Relaxed structures from a DFT study of Mn substituting for Ru at the metastable form of the coincidence interface of RuAl(110) with O-terminated α-quartz SiO2(0001)

They can include metastable forms and reference structures, such as a clean host or a free molecule. Learned potentials proposed many of the starting structures, and made any amorphous part.

A periodic cell (Al66MnO72Ru65Si30, net moment 2.3 μB), relaxed in r2SCAN with the first 38 atoms held:
234
Lattice="0 8.4365 0 -14.9137 0 0 -0.3775 -0.368 24.6038" pbc="T T T"
Si -12.149 1.539 21.187
Si -7.109 1.477 21.15
Si -4.589 5.694 21.161
Si -9.642 5.775 21.164
Si -2.191 1.655 21.312
Si -14.53 5.957 21.252
O -5.841 2.028 22.003
O -3.254 6.054 22.018
O -13.243 0.809 22.143
O -10.845 1.827 22.109
O -10.687 4.999 22.146
O -5.65 5.104 22.238
O -13.221 6.101 22.187
O -8.434 6.204 22.179
O -8.008 0.705 22.294
O -0.905 1.721 22.322
O -3.345 1.263 22.426
O -0.666 5.483 22.448
Al -5.066 1.272 23.49
Al -14.29 1.354 23.508
Al -2.251 5.518 23.451
Ru -9.938 3.483 23.61
Ru -6.444 3.463 23.625
Al -11.145 5.762 23.739
Ru -9.379 7.643 23.668
Ru -12.75 7.711 23.694
Ru -3.587 7.673 23.72
Al -10.987 1.09 23.755
Al -8.199 1.656 23.828
Ru -0.695 3.489 23.822
Al -8.128 5.328 23.751
Al -14.022 5.457 23.793
Ru -6.732 7.784 23.785
Al -2.129 1.328 23.922
Ru -3.637 3.45 23.909
Al -5.231 5.747 23.873
Ru -0.716 7.587 23.914
Ru -12.616 3.34 23.998
Ru -6.237 1.715 1.111
Ru -12.243 1.822 1.061
Ru -3.236 5.909 1.114
Ru -9.24 5.958 1.143
Ru -9.255 1.728 1.19
Ru -0.242 1.703 1.207
Ru -3.335 1.763 1.19
Al -7.757 3.844 1.172
Ru -12.212 5.908 1.171
Ru -6.296 5.968 1.186
Ru -0.337 6.01 1.151
Al -10.735 8.051 1.161
Al -4.75 8.055 1.206
Al -1.732 3.82 1.303
Al -13.828 3.89 1.342
Al -10.618 3.869 1.323
Al -4.845 3.868 1.259
Al -13.647 8.062 1.263
Al -7.778 8.067 1.265
Al -1.854 8.106 1.284
Al -13.678 1.735 3.332
Al -10.754 1.748 3.316
Al -7.729 1.717 3.305
Al -4.805 1.745 3.317
Al -1.785 1.727 3.305
Ru -3.277 3.836 3.32
Ru -12.22 3.852 3.341
Ru -6.291 3.854 3.312
Al -10.711 5.947 3.306
Al -4.742 5.946 3.268
Al -13.72 5.961 3.311
Al -7.79 5.974 3.303
Al -1.792 5.96 3.304
Ru -12.202 8.061 3.306
Ru -9.264 8.077 3.316
Ru -6.25 8.056 3.318
Ru -3.295 8.068 3.318
Ru -0.281 8.065 3.323
Ru -9.21 3.829 3.351
Ru -0.3 3.841 3.389
Ru -3.281 1.733 5.415
Ru -0.279 1.739 5.424
Al -4.75 3.846 5.386
Ru -9.248 5.938 5.445
Ru -6.254 5.95 5.38
Ru -0.304 5.946 5.415
Ru -12.212 5.957 5.428
Ru -3.259 5.959 5.405
Al -13.712 8.057 5.433
Al -10.738 8.065 5.433
Al -7.765 8.069 5.417
Al -4.753 8.068 5.419
Al -1.776 8.069 5.412
Ru -12.221 1.729 5.463
Ru -6.253 1.744 5.454
Ru -9.248 1.753 5.453
Al -13.674 3.845 5.475
Al -10.758 3.842 5.454
Al -7.74 3.843 5.457
Al -1.8 3.839 5.462
Al -4.752 5.968 7.419
Al -7.746 1.74 7.542
Al -1.791 1.753 7.477
Ru -6.213 3.823 7.541
Ru -3.304 3.844 7.534
Ru -0.273 3.839 7.545
Al -13.75 5.957 7.467
Al -7.693 5.97 7.473
Ru -9.279 8.047 7.544
Ru -6.209 8.077 7.499
Ru -3.233 8.066 7.525
Ru -0.324 8.061 7.542
Al -13.726 1.733 7.569
Al -10.757 1.74 7.57
Al -4.721 1.733 7.589
Ru -9.209 3.858 7.601
Al -1.78 5.948 7.575
Al -10.734 5.953 7.556
Ru -12.242 8.047 7.565
Ru -12.202 3.861 7.651
Al -7.744 8.182 9.379
Al -1.788 3.976 9.486
Al -13.766 8.108 9.543
Ru -7.641 3.991 9.625
Al -10.855 8.033 9.639
Al -4.615 8.212 9.573
Ru -9.294 1.695 9.722
Al -13.796 3.74 9.678
Al -4.771 3.76 9.683
Al -10.548 3.865 9.723
Ru -12.387 5.912 9.713
Ru -3.416 5.947 9.659
Ru -6.078 6.028 9.67
Al -1.787 7.957 9.664
Ru -12.25 1.712 9.838
Ru -6.261 1.735 9.781
Ru -0.43 1.729 9.776
Ru -3.102 1.785 9.808
Ru -0.2 5.943 9.827
Ru -9.092 6.037 9.773
Ru -6.433 7.877 11.38
Ru -10.755 5.94 11.533
Al -7.799 2.556 11.639
Ru -12.1 3.787 11.666
Al -1.902 5.741 11.691
Mn -8.991 8.104 11.668
Al -13.908 1.273 11.841
Al -4.68 1.638 11.785
Al -1.317 2.717 11.837
Ru -10.783 1.861 11.859
Al -7.394 5.613 11.863
Al -13.529 6.413 12.102
O -2.179 4.104 12.697
O -5.08 0.19 12.822
O -7.333 4.145 12.847
O -14.406 8.125 12.779
O -13.521 4.78 12.974
O -10.18 0.207 13.068
O -8.933 2.393 13.073
O -14.788 2.485 13.076
O -4.446 2.788 13.065
O -12.024 6.804 13.076
O -1.767 6.78 13.073
O -6.819 6.754 13.231
Si -3.391 3.71 13.795
Si -0.771 7.773 13.807
Si -13.986 3.615 13.999
Si -8.355 3.582 14.001
Si -11.169 7.797 14.017
Si -5.946 7.898 14.008
O -1.612 0.614 14.366
O -4.114 5.002 14.42
O -9.453 4.64 14.526
O -6.943 0.541 14.671
O -12.202 0.347 14.769
O -12.799 2.882 14.851
O -2.63 2.94 14.998
O -14.93 4.395 15.049
O -10.247 7.045 15.12
O -14.973 7.071 15.083
O -4.993 7.32 15.166
O -7.497 3.061 15.257
Si -2.037 1.579 15.604
Si -12.223 1.635 15.733
Si -9.603 5.713 15.745
Si -4.455 5.9 15.716
Si -7.058 1.627 15.856
Si -14.607 5.74 15.898
O -10.723 1.894 16.296
O -13.046 5.822 16.302
O -8.138 5.958 16.38
O -0.717 1.932 16.454
O -3.094 6.138 16.548
O -3.131 0.941 16.613
O -5.636 1.812 16.581
O -5.596 5.248 16.671
O -8.21 1.139 16.865
O -10.589 5.164 16.907
O -13.173 1.299 16.996
O -0.568 5.634 17.236
Si -7.008 5.475 17.444
Si -4.451 1.228 17.503
Si -9.681 1.421 17.46
Si -12.047 5.481 17.53
Si -14.644 1.466 17.633
Si -2.097 5.676 17.723
O -10.12 0.025 18.14
O -4.901 -0.162 18.176
O -7.444 4.095 18.176
O -2.491 4.203 18.23
O -15.183 0.078 18.259
O -12.578 4.172 18.309
O -9.599 2.606 18.554
O -6.877 6.63 18.568
O -12.009 6.717 18.571
O -4.181 2.292 18.694
O -14.602 2.573 18.81
O -2.135 6.734 18.942
Si -8.514 3.56 19.279
Si -5.929 7.715 19.292
Si -11.057 7.814 19.285
Si -3.42 3.538 19.36
Si -13.571 3.633 19.462
Si -1.133 7.881 19.468
O -6.795 0.482 19.917
O -11.926 0.577 19.911
O -4.432 4.641 19.939
O -9.25 4.833 19.921
O -14.427 4.839 20.104
O -2.063 0.555 20.164
O -7.819 2.755 20.478
O -10.225 7.124 20.478
O -5.109 7.067 20.506
O -12.727 2.946 20.642
O -2.502 3.061 20.61
O -15.028 7.324 20.585

A periodic cell (Al66MnO72Ru65Si30, net moment 1 μB), relaxed in r2SCAN with the first 38 atoms held:
234
Lattice="0 8.4365 0 -14.9137 0 0 -0.3775 -0.368 24.6038" pbc="T T T"
Si -12.149 1.539 21.187
Si -7.109 1.477 21.15
Si -4.589 5.694 21.161
Si -9.642 5.775 21.164
Si -2.191 1.655 21.312
Si -14.53 5.957 21.252
O -5.841 2.028 22.003
O -3.254 6.054 22.018
O -13.243 0.809 22.143
O -10.845 1.827 22.109
O -10.687 4.999 22.146
O -5.65 5.104 22.238
O -13.221 6.101 22.187
O -8.434 6.204 22.179
O -8.008 0.705 22.294
O -0.905 1.721 22.322
O -3.345 1.263 22.426
O -0.666 5.483 22.448
Al -5.066 1.272 23.49
Al -14.29 1.354 23.508
Al -2.251 5.518 23.451
Ru -9.938 3.483 23.61
Ru -6.444 3.463 23.625
Al -11.145 5.762 23.739
Ru -9.379 7.643 23.668
Ru -12.75 7.711 23.694
Ru -3.587 7.673 23.72
Al -10.987 1.09 23.755
Al -8.199 1.656 23.828
Ru -0.695 3.489 23.822
Al -8.128 5.328 23.751
Al -14.022 5.457 23.793
Ru -6.732 7.784 23.785
Al -2.129 1.328 23.922
Ru -3.637 3.45 23.909
Al -5.231 5.747 23.873
Ru -0.716 7.587 23.914
Ru -12.616 3.34 23.998
Ru -6.238 1.717 1.113
Ru -12.248 1.82 1.059
Ru -3.239 5.908 1.118
Ru -9.244 5.958 1.143
Ru -9.259 1.727 1.189
Ru -0.247 1.702 1.209
Ru -3.337 1.761 1.192
Al -7.76 3.844 1.173
Ru -12.217 5.906 1.171
Ru -6.297 5.966 1.185
Ru -0.342 6.006 1.152
Al -10.741 8.05 1.157
Al -4.753 8.054 1.205
Al -1.74 3.818 1.308
Al -13.834 3.888 1.346
Al -10.622 3.868 1.323
Al -4.846 3.867 1.262
Al -13.656 8.06 1.264
Al -7.778 8.067 1.262
Al -1.854 8.105 1.286
Al -13.69 1.732 3.332
Al -10.767 1.744 3.307
Al -7.73 1.716 3.293
Al -4.808 1.745 3.318
Al -1.795 1.726 3.31
Ru -12.228 3.85 3.344
Ru -3.287 3.835 3.332
Ru -6.295 3.857 3.32
Al -10.72 5.945 3.3
Al -4.744 5.946 3.268
Al -13.735 5.957 3.311
Al -7.793 5.974 3.295
Al -1.798 5.957 3.312
Ru -12.214 8.055 3.304
Ru -9.274 8.075 3.305
Ru -6.252 8.055 3.315
Ru -3.297 8.067 3.321
Ru -0.292 8.062 3.334
Ru -9.217 3.828 3.356
Ru -0.311 3.837 3.394
Ru -9.254 1.745 5.428
Ru -6.264 1.741 5.448
Ru -3.295 1.736 5.428
Ru -0.295 1.73 5.43
Al -4.77 3.844 5.415
Ru -12.227 5.945 5.421
Ru -9.255 5.939 5.43
Ru -0.315 5.943 5.429
Ru -6.262 5.954 5.372
Ru -3.272 5.952 5.416
Al -13.72 8.051 5.444
Al -10.756 8.058 5.418
Al -7.775 8.065 5.396
Al -4.748 8.065 5.415
Al -1.796 8.063 5.432
Ru -12.233 1.724 5.456
Al -13.694 3.837 5.479
Al -10.764 3.836 5.463
Al -7.748 3.842 5.466
Al -1.812 3.836 5.477
Al -4.772 5.963 7.438
Al -7.749 1.743 7.533
Al -1.808 1.741 7.489
Al -13.748 5.945 7.484
Al -10.749 5.936 7.531
Al -7.703 5.959 7.469
Ru -9.287 8.052 7.501
Ru -6.224 8.085 7.462
Ru -3.263 8.063 7.549
Al -13.742 1.716 7.565
Al -10.764 1.736 7.553
Al -4.749 1.74 7.609
Ru -12.229 3.838 7.641
Ru -6.243 3.84 7.562
Ru -3.322 3.843 7.556
Ru -0.29 3.83 7.556
Ru -9.23 3.851 7.59
Al -1.798 5.944 7.591
Ru -12.239 8.039 7.564
Ru -0.333 8.046 7.553
Al -7.749 8.067 9.35
Al -1.81 3.96 9.5
Al -13.758 8.072 9.546
Mn -7.703 3.904 9.57
Ru -6.149 6.009 9.647
Al -4.732 8.157 9.599
Ru -9.273 1.695 9.688
Al -13.794 3.735 9.687
Al -10.589 3.812 9.722
Al -4.82 3.786 9.719
Ru -12.331 5.89 9.734
Ru -3.431 5.949 9.686
Ru -9.166 5.965 9.675
Al -1.807 7.945 9.67
Al -10.841 8.025 9.65
Ru -12.266 1.689 9.811
Ru -6.297 1.722 9.8
Ru -0.441 1.712 9.778
Ru -3.141 1.759 9.804
Ru -0.199 5.923 9.82
Ru -10.695 5.865 11.538
Ru -6.81 8.202 11.546
Ru -9.127 7.99 11.576
Al -7.859 2.328 11.703
Ru -12.114 3.671 11.683
Al -1.897 5.716 11.696
Al -13.916 1.262 11.848
Al -4.664 1.623 11.804
Ru -10.737 1.75 11.8
Al -1.341 2.68 11.842
Al -7.174 5.674 11.873
Al -13.493 6.351 12.099
O -7.446 4.113 12.671
O -2.188 4.082 12.691
O -4.977 0.142 12.782
O -14.387 8.108 12.775
O -13.521 4.714 12.956
O -10.302 0.227 13.082
O -14.827 2.448 13.087
O -4.469 2.797 13.069
O -12.026 6.722 13.117
O -1.733 6.748 13.075
O -8.949 2.322 13.161
O -6.664 6.681 13.285
Si -3.393 3.695 13.8
Si -0.744 7.747 13.809
Si -13.999 3.57 13.997
Si -8.338 3.584 13.954
Si -5.823 7.884 13.989
Si -11.216 7.747 14.052
O -1.601 0.571 14.38
O -4.091 4.99 14.44
O -9.411 4.647 14.515
O -6.828 0.536 14.649
O -12.247 0.27 14.837
O -12.816 2.825 14.84
O -2.622 2.903 14.979
O -14.919 4.374 15.05
O -14.944 7.045 15.084
O -10.218 7.044 15.117
O -7.379 3.098 15.159
O -4.877 7.346 15.178
Si -2.023 1.554 15.604
Si -12.231 1.599 15.745
Si -9.568 5.71 15.739
Si -4.403 5.909 15.729
Si -7 1.654 15.795
Si -14.578 5.714 15.899
O -10.727 1.879 16.279
O -13.013 5.788 16.288
O -0.698 1.921 16.443
O -8.109 5.96 16.379
O -3.108 0.938 16.633
O -5.612 1.839 16.587
O -3.034 6.116 16.553
O -5.558 5.283 16.685
O -8.198 1.192 16.769
O -10.556 5.152 16.896
O -13.159 1.308 17.034
O -0.52 5.615 17.251
Si -9.65 1.437 17.422
Si -6.979 5.488 17.445
Si -4.438 1.235 17.508
Si -12.011 5.48 17.522
Si -14.639 1.475 17.641
Si -2.051 5.659 17.735
O -10.06 0.05 18.145
O -4.894 -0.155 18.179
O -7.41 4.108 18.182
O -2.46 4.191 18.244
O -15.178 0.091 18.275
O -12.545 4.191 18.332
O -9.565 2.626 18.512
O -11.967 6.745 18.529
O -6.872 6.641 18.573
O -4.168 2.292 18.705
O -14.602 2.598 18.802
O -2.106 6.721 18.951
Si -8.495 3.57 19.269
Si -5.921 7.721 19.294
Si -11.023 7.834 19.27
Si -3.409 3.54 19.365
Si -13.561 3.644 19.461
Si -1.125 7.884 19.477
O -6.79 0.485 19.918
O -11.904 0.585 19.907
O -4.422 4.646 19.937
O -9.242 4.831 19.923
O -14.422 4.849 20.1
O -2.068 0.552 20.166
O -7.821 2.753 20.475
O -10.218 7.124 20.472
O -5.105 7.071 20.509
O -12.736 2.944 20.647
O -2.499 3.067 20.624
O -15.023 7.334 20.6

A periodic cell (Al66MnO72Ru65Si30, net moment 3.1 μB), relaxed in r2SCAN with the first 38 atoms held:
234
Lattice="0 8.4365 0 -14.9137 0 0 -0.3775 -0.368 24.6038" pbc="T T T"
Si -12.149 1.539 21.187
Si -7.109 1.477 21.15
Si -4.589 5.694 21.161
Si -9.642 5.775 21.164
Si -2.191 1.655 21.312
Si -14.53 5.957 21.252
O -5.841 2.028 22.003
O -3.254 6.054 22.018
O -13.243 0.809 22.143
O -10.845 1.827 22.109
O -10.687 4.999 22.146
O -5.65 5.104 22.238
O -13.221 6.101 22.187
O -8.434 6.204 22.179
O -8.008 0.705 22.294
O -0.905 1.721 22.322
O -3.345 1.263 22.426
O -0.666 5.483 22.448
Al -5.066 1.272 23.49
Al -14.29 1.354 23.508
Al -2.251 5.518 23.451
Ru -9.938 3.483 23.61
Ru -6.444 3.463 23.625
Al -11.145 5.762 23.739
Ru -9.379 7.643 23.668
Ru -12.75 7.711 23.694
Ru -3.587 7.673 23.72
Al -10.987 1.09 23.755
Al -8.199 1.656 23.828
Ru -0.695 3.489 23.822
Al -8.128 5.328 23.751
Al -14.022 5.457 23.793
Ru -6.732 7.784 23.785
Al -2.129 1.328 23.922
Ru -3.637 3.45 23.909
Al -5.231 5.747 23.873
Ru -0.716 7.587 23.914
Ru -12.616 3.34 23.998
Ru -6.233 1.713 1.109
Ru -12.247 1.82 1.058
Ru -3.234 5.904 1.116
Ru -9.241 5.957 1.143
Ru -9.254 1.725 1.187
Ru -0.243 1.701 1.208
Ru -3.335 1.76 1.19
Al -7.756 3.842 1.172
Ru -12.213 5.905 1.171
Ru -6.295 5.966 1.186
Ru -0.339 6.006 1.154
Al -10.737 8.049 1.159
Al -4.748 8.05 1.209
Al -1.733 3.816 1.307
Al -13.831 3.888 1.343
Al -10.618 3.866 1.322
Al -4.844 3.867 1.262
Al -13.652 8.058 1.263
Al -7.775 8.064 1.265
Al -1.851 8.103 1.286
Al -13.687 1.727 3.338
Al -10.766 1.738 3.295
Al -7.722 1.711 3.289
Al -4.798 1.741 3.316
Al -1.781 1.722 3.303
Ru -12.224 3.845 3.339
Ru -3.276 3.832 3.326
Ru -6.29 3.853 3.315
Al -10.715 5.939 3.305
Al -4.737 5.943 3.273
Al -13.727 5.953 3.314
Al -7.786 5.969 3.302
Al -1.789 5.954 3.315
Ru -12.209 8.05 3.304
Ru -6.246 8.049 3.32
Ru -9.266 8.07 3.31
Ru -3.287 8.063 3.324
Ru -0.283 8.057 3.334
Ru -9.209 3.823 3.351
Ru -0.302 3.834 3.392
Ru -9.26 1.74 5.413
Ru -6.252 1.742 5.434
Ru -3.262 1.731 5.414
Ru -0.291 1.727 5.44
Al -10.762 3.832 5.448
Al -4.754 3.839 5.399
Ru -12.222 5.94 5.429
Ru -9.247 5.926 5.437
Ru -6.249 5.942 5.383
Ru -0.3 5.939 5.434
Ru -3.258 5.952 5.417
Al -13.711 8.047 5.446
Al -10.747 8.045 5.42
Al -7.758 8.059 5.404
Al -4.741 8.063 5.421
Al -1.781 8.057 5.437
Ru -12.22 1.714 5.454
Al -13.68 3.83 5.473
Al -7.739 3.836 5.467
Al -1.8 3.836 5.474
Al -4.755 5.969 7.444
Al -7.773 1.717 7.462
Al -4.696 1.727 7.521
Al -1.801 1.737 7.534
Ru -3.317 3.841 7.547
Ru -0.272 3.828 7.545
Al -13.727 5.934 7.513
Al -10.741 5.926 7.542
Al -7.7 5.95 7.467
Ru -9.278 8.038 7.508
Ru -6.204 8.106 7.506
Al -13.725 1.71 7.556
Al -10.75 1.715 7.564
Ru -12.205 3.822 7.633
Ru -9.233 3.824 7.599
Ru -6.223 3.811 7.592
Al -1.776 5.94 7.594
Ru -12.226 8.03 7.568
Ru -0.316 8.044 7.555
Ru -3.246 8.062 7.557
Al -7.759 7.948 9.348
Al -1.786 3.917 9.49
Ru -7.678 3.888 9.63
Ru -6.14 5.976 9.645
Al -13.734 8.041 9.558
Al -4.691 8.083 9.645
Ru -9.189 1.672 9.681
Mn -6.268 1.707 9.71
Al -13.766 3.759 9.687
Al -10.593 3.768 9.743
Al -4.749 3.841 9.737
Ru -9.184 5.919 9.709
Ru -3.373 5.949 9.676
Al -10.823 8.015 9.668
Al -1.789 7.994 9.681
Ru -12.256 1.674 9.791
Ru -0.371 1.715 9.757
Ru -3.262 1.758 9.845
Ru -12.273 5.875 9.763
Ru -0.209 5.927 9.815
Ru -6.845 0.104 11.445
Ru -10.662 5.839 11.634
Ru -9.15 7.994 11.583
Ru -12.116 3.661 11.703
Al -1.882 5.685 11.71
Ru -10.753 1.753 11.787
Al -7.877 2.45 11.756
Al -1.441 2.594 11.803
Al -13.932 1.284 11.86
Al -4.542 1.546 11.926
Al -7.276 5.77 11.907
Al -13.492 6.357 12.094
O -2.224 4.054 12.675
O -7.451 4.157 12.717
O -5.058 0.067 12.772
O -14.4 8.113 12.775
O -13.558 4.713 12.93
O -10.318 0.23 13.077
O -14.87 2.442 13.081
O -1.729 6.731 13.081
O -9.057 2.433 13.157
O -4.48 2.739 13.176
O -12.04 6.717 13.153
O -6.817 6.683 13.363
Si -3.396 3.695 13.828
Si -0.756 7.752 13.811
Si -14.045 3.575 13.979
Si -8.39 3.645 13.98
Si -5.924 7.86 13.997
Si -11.238 7.77 14.066
O -1.633 0.575 14.367
O -4.098 5 14.441
O -9.445 4.733 14.522
O -6.867 0.572 14.648
O -12.277 0.31 14.815
O -12.853 2.85 14.837
O -2.595 2.936 15.008
O -14.95 4.398 15.032
O -14.959 7.071 15.098
O -7.458 3.117 15.187
O -10.249 7.109 15.166
O -4.943 7.344 15.175
Si -2.035 1.557 15.604
Si -12.254 1.628 15.739
Si -4.44 5.918 15.726
Si -7.039 1.675 15.803
Si -9.591 5.77 15.768
Si -14.602 5.726 15.896
O -10.748 1.898 16.275
O -13.04 5.795 16.297
O -0.707 1.899 16.447
O -8.133 5.998 16.413
O -3.141 0.947 16.616
O -5.645 1.861 16.591
O -3.077 6.137 16.561
O -5.587 5.272 16.681
O -8.222 1.192 16.787
O -10.577 5.18 16.912
O -13.166 1.319 17.036
O -0.553 5.619 17.242
Si -9.68 1.439 17.423
Si -4.466 1.243 17.497
Si -12.039 5.485 17.531
Si -6.998 5.487 17.455
Si -14.647 1.466 17.647
Si -2.082 5.666 17.73
O -10.097 0.044 18.13
O -4.918 -0.151 18.165
O -7.438 4.1 18.172
O -2.484 4.195 18.236
O -15.178 0.079 18.279
O -12.564 4.183 18.326
O -9.594 2.616 18.528
O -6.87 6.62 18.601
O -12.001 6.739 18.553
O -4.181 2.288 18.704
O -14.616 2.589 18.81
O -2.12 6.721 18.954
Si -8.512 3.561 19.269
Si -5.921 7.718 19.297
Si -11.04 7.827 19.271
Si -3.42 3.536 19.362
Si -13.572 3.637 19.462
Si -1.132 7.879 19.479
O -6.792 0.479 19.924
O -11.911 0.583 19.91
O -4.431 4.641 19.941
O -9.248 4.826 19.927
O -14.427 4.845 20.103
O -2.069 0.551 20.168
O -7.824 2.748 20.471
O -10.218 7.122 20.467
O -5.09 7.076 20.508
O -12.739 2.943 20.647
O -2.504 3.063 20.618
O -15.029 7.331 20.603

A periodic cell (Al66MnO72Ru65Si30, net moment 0.9 μB), relaxed in r2SCAN with the first 38 atoms held:
234
Lattice="0 8.4365 0 -14.9137 0 0 -0.3775 -0.368 24.6038" pbc="T T T"
Si -12.149 1.539 21.187
Si -7.109 1.477 21.15
Si -4.589 5.694 21.161
Si -9.642 5.775 21.164
Si -2.191 1.655 21.312
Si -14.53 5.957 21.252
O -5.841 2.028 22.003
O -3.254 6.054 22.018
O -13.243 0.809 22.143
O -10.845 1.827 22.109
O -10.687 4.999 22.146
O -5.65 5.104 22.238
O -13.221 6.101 22.187
O -8.434 6.204 22.179
O -8.008 0.705 22.294
O -0.905 1.721 22.322
O -3.345 1.263 22.426
O -0.666 5.483 22.448
Al -5.066 1.272 23.49
Al -14.29 1.354 23.508
Al -2.251 5.518 23.451
Ru -9.938 3.483 23.61
Ru -6.444 3.463 23.625
Al -11.145 5.762 23.739
Ru -9.379 7.643 23.668
Ru -12.75 7.711 23.694
Ru -3.587 7.673 23.72
Al -10.987 1.09 23.755
Al -8.199 1.656 23.828
Ru -0.695 3.489 23.822
Al -8.128 5.328 23.751
Al -14.022 5.457 23.793
Ru -6.732 7.784 23.785
Al -2.129 1.328 23.922
Ru -3.637 3.45 23.909
Al -5.231 5.747 23.873
Ru -0.716 7.587 23.914
Ru -12.616 3.34 23.998
Ru -6.238 1.716 1.113
Ru -12.247 1.82 1.059
Ru -3.239 5.909 1.119
Ru -9.242 5.959 1.144
Ru -9.257 1.727 1.189
Ru -0.247 1.702 1.208
Ru -3.337 1.761 1.193
Al -7.759 3.844 1.17
Ru -12.217 5.907 1.172
Ru -6.297 5.967 1.188
Ru -0.342 6.007 1.153
Al -10.74 8.05 1.158
Al -4.752 8.055 1.207
Al -1.741 3.818 1.304
Al -13.834 3.888 1.342
Al -10.62 3.868 1.322
Al -4.846 3.867 1.262
Al -13.654 8.06 1.262
Al -7.778 8.067 1.263
Al -1.856 8.105 1.285
Al -13.69 1.731 3.329
Al -10.764 1.745 3.303
Al -7.729 1.715 3.296
Al -4.807 1.746 3.319
Al -1.795 1.726 3.308
Ru -12.228 3.85 3.337
Ru -3.286 3.836 3.329
Ru -6.298 3.858 3.32
Al -10.716 5.943 3.307
Al -4.748 5.946 3.276
Al -13.732 5.956 3.317
Al -7.796 5.977 3.306
Al -1.794 5.957 3.318
Ru -12.213 8.054 3.303
Ru -9.272 8.075 3.307
Ru -6.252 8.055 3.317
Ru -3.296 8.066 3.322
Ru -0.291 8.061 3.33
Ru -9.211 3.829 3.352
Ru -0.31 3.837 3.39
Ru -12.231 1.72 5.444
Ru -9.255 1.748 5.43
Ru -3.291 1.735 5.427
Ru -0.295 1.73 5.428
Al -10.76 3.836 5.441
Al -4.766 3.846 5.406
Ru -12.222 5.943 5.432
Ru -6.27 5.949 5.389
Ru -0.305 5.942 5.439
Ru -3.27 5.955 5.415
Al -13.722 8.048 5.438
Al -10.753 8.056 5.413
Al -7.769 8.067 5.4
Al -4.753 8.066 5.414
Al -1.789 8.062 5.43
Ru -6.26 1.749 5.451
Al -13.691 3.836 5.47
Al -7.753 3.844 5.476
Al -1.812 3.838 5.47
Ru -9.259 5.938 5.455
Al -4.77 5.968 7.43
Al -10.764 1.726 7.546
Al -7.744 1.734 7.521
Al -1.802 1.741 7.492
Ru -0.286 3.831 7.544
Al -13.719 5.934 7.517
Al -7.723 5.975 7.507
Ru -12.243 8.044 7.542
Ru -9.29 8.06 7.499
Ru -6.217 8.083 7.478
Ru -3.256 8.067 7.543
Al -13.744 1.713 7.551
Al -4.742 1.74 7.6
Ru -12.208 3.817 7.609
Ru -9.239 3.843 7.611
Ru -6.246 3.845 7.587
Ru -3.326 3.843 7.55
Al -10.759 5.938 7.585
Al -1.797 5.943 7.587
Ru -0.328 8.04 7.555
Al -7.751 8.091 9.348
Al -1.804 3.954 9.491
Ru -7.72 3.953 9.637
Al -10.849 8.006 9.637
Al -13.749 8.065 9.557
Al -4.702 8.178 9.605
Ru -9.28 1.721 9.665
Al -13.77 3.745 9.65
Al -4.791 3.783 9.73
Al -10.651 3.862 9.746
Ru -9.182 5.993 9.734
Ru -6.111 6.028 9.664
Ru -3.439 5.956 9.672
Al -1.803 7.957 9.669
Ru -12.255 1.67 9.764
Ru -6.278 1.74 9.78
Ru -0.413 1.717 9.772
Ru -3.128 1.769 9.815
Ru -12.351 5.91 9.767
Ru -0.223 5.919 9.795
Ru -9.08 8.006 11.541
Ru -6.736 8.198 11.521
Al -7.851 2.397 11.679
Ru -12.201 3.591 11.669
Al -1.924 5.712 11.681
Al -4.64 1.63 11.811
Ru -10.749 1.749 11.77
Al -1.365 2.665 11.836
Mn -10.671 5.871 11.755
Al -13.881 1.307 11.857
Al -7.281 5.7 11.874
Al -13.442 6.361 12.094
O -7.404 4.147 12.735
O -2.2 4.088 12.678
O -4.963 0.161 12.803
O -14.347 8.111 12.768
O -13.544 4.728 12.948
O -10.299 0.228 13.049
O -1.694 6.747 13.047
O -8.949 2.358 13.132
O -14.865 2.45 13.096
O -4.487 2.818 13.067
O -11.957 6.687 13.137
O -6.678 6.709 13.267
Si -3.397 3.702 13.794
Si -0.715 7.747 13.793
Si -14.014 3.573 13.985
Si -8.339 3.596 13.966
Si -5.833 7.894 13.992
Si -11.188 7.768 14.059
O -1.592 0.557 14.37
O -4.079 4.999 14.446
O -9.425 4.668 14.504
O -6.84 0.55 14.643
O -12.237 0.279 14.827
O -12.827 2.83 14.834
O -2.621 2.892 14.958
O -14.923 4.375 15.051
O -14.925 7.046 15.074
O -10.183 7.079 15.127
O -7.425 3.094 15.197
O -4.901 7.344 15.185
Si -2.022 1.545 15.589
Si -12.234 1.61 15.738
Si -9.56 5.726 15.741
Si -4.405 5.913 15.733
Si -7.014 1.649 15.807
Si -14.575 5.716 15.894
O -10.728 1.884 16.276
O -13.01 5.785 16.287
O -0.703 1.915 16.437
O -8.096 5.952 16.376
O -3.114 0.935 16.616
O -5.62 1.836 16.588
O -3.037 6.132 16.557
O -5.551 5.272 16.692
O -8.201 1.168 16.785
O -10.552 5.171 16.895
O -13.161 1.307 17.024
O -0.521 5.628 17.246
Si -9.657 1.434 17.423
Si -6.972 5.482 17.449
Si -4.437 1.235 17.5
Si -12.011 5.482 17.523
Si -14.641 1.476 17.635
Si -2.05 5.667 17.733
O -10.076 0.048 18.143
O -4.89 -0.152 18.18
O -7.408 4.106 18.188
O -2.457 4.199 18.241
O -15.175 0.094 18.276
O -12.538 4.188 18.33
O -9.568 2.625 18.511
O -11.977 6.741 18.536
O -6.868 6.641 18.572
O -4.161 2.296 18.694
O -14.601 2.604 18.792
O -2.103 6.724 18.954
Si -8.497 3.568 19.27
Si -5.918 7.723 19.293
Si -11.031 7.831 19.272
Si -3.405 3.542 19.361
Si -13.559 3.645 19.457
Si -1.122 7.887 19.478
O -6.788 0.486 19.918
O -11.909 0.583 19.908
O -4.42 4.645 19.937
O -9.244 4.831 19.923
O -14.419 4.85 20.098
O -2.067 0.553 20.167
O -7.825 2.75 20.476
O -10.219 7.124 20.472
O -5.104 7.071 20.509
O -12.737 2.942 20.645
O -2.498 3.065 20.62
O -15.021 7.335 20.601
